Relaxed crystal structures

VRu3C (Pm-3m), relaxed in r2SCAN:
{"group": "Pm-3m", "cell": {"a": 3.983}, "sites": [["V", "1a", 0, 0, 0], ["Ru", "3c", 0, 0.5, 0.5], ["C", "1b", 0.5, 0.5, 0.5]]}

NbRu3C (Pm-3m), relaxed in r2SCAN:
{"group": "Pm-3m", "cell": {"a": 4.03}, "sites": [["Nb", "1a", 0, 0, 0], ["Ru", "3c", 0, 0.5, 0.5], ["C", "1b", 0.5, 0.5, 0.5]]}

MoTc2C2 (P63/mmc), relaxed in r2SCAN:
{"group": "P6_3/mmc", "cell": {"a": 2.859, "c": 15.422}, "sites": [["Mo", "2c", "1/3", "2/3", 0.25], ["Tc", "4f", "1/3", "2/3", 0.069], ["C", "4f", "1/3", "2/3", 0.6564]]}

CrTc2C2 (P63/mmc), relaxed in r2SCAN:
{"group": "P6_3/mmc", "cell": {"a": 2.785, "c": 14.979}, "sites": [["Cr", "2c", "1/3", "2/3", 0.25], ["Tc", "4f", "1/3", "2/3", 0.0719], ["C", "4f", "1/3", "2/3", 0.6634]]}

CrTc2C2 (P63/mmc), relaxed in PBEsol:
{"group": "P6_3/mmc", "cell": {"a": 2.768, "c": 14.93}, "sites": [["Cr", "2c", "1/3", "2/3", 0.25], ["Tc", "4f", "1/3", "2/3", 0.072], ["C", "4f", "1/3", "2/3", 0.6634]]}

Tc2Os3C (P-6m2), relaxed in r2SCAN:
{"group": "P-6m2", "cell": {"a": 2.779, "c": 11.328}, "sites": [["C", "1c", "1/3", "2/3", 0], ["Tc", "2g", 0, 0, 0.1217], ["Os", "2h", "1/3", "2/3", 0.3097], ["Os", "1b", 0, 0, 0.5]]}

Cr3Os7C2 (P-6m2), relaxed in r2SCAN:
{"group": "P-6m2", "cell": {"a": 2.724, "c": 22.327}, "sites": [["Cr", "1a", 0, 0, 0], ["C", "2h", "1/3", "2/3", 0.0586], ["Cr", "2g", 0, 0, 0.1147], ["Os", "2h", "1/3", "2/3", 0.2094], ["Os", "2g", 0, 0, 0.3061], ["Os", "2h", "1/3", "2/3", 0.4027], ["Os", "1b", 0, 0, 0.5]]}

Tc2Ru3C (P-6m2), relaxed in r2SCAN:
{"group": "P-6m2", "cell": {"a": 2.77, "c": 11.228}, "sites": [["C", "1c", "1/3", "2/3", 0], ["Tc", "2g", 0, 0, 0.1228], ["Ru", "2h", "1/3", "2/3", 0.3103], ["Ru", "1b", 0, 0, 0.5]]}

Mn2Os3C (P-6m2), relaxed in r2SCAN:
{"group": "P-6m2", "cell": {"a": 2.731, "c": 11.117}, "sites": [["C", "1c", "1/3", "2/3", 0], ["Mn", "2g", 0, 0, 0.1137], ["Os", "2h", "1/3", "2/3", 0.3082], ["Os", "1b", 0, 0, 0.5]]}

Tc2Os3C (P63/mmc), relaxed in r2SCAN:
{"group": "P6_3/mmc", "cell": {"a": 2.775, "c": 22.877}, "sites": [["C", "2a", 0, 0, 0], ["Tc", "4f", "1/3", "2/3", 0.0593], ["Os", "4f", "1/3", "2/3", 0.6576], ["Os", "2c", "1/3", "2/3", 0.25]]}

Tc2Os3C (P-3m1), relaxed in r2SCAN:
{"group": "P-3m1", "cell": {"a": 2.779, "c": 22.668}, "sites": [["Tc", "2d", "1/3", "2/3", 0.0471], ["C", "2d", "1/3", "2/3", 0.8916], ["Tc", "2d", "1/3", "2/3", 0.169], ["Os", "2d", "1/3", "2/3", 0.7368], ["Os", "2d", "1/3", "2/3", 0.3584], ["Os", "2d", "1/3", "2/3", 0.5471]]}
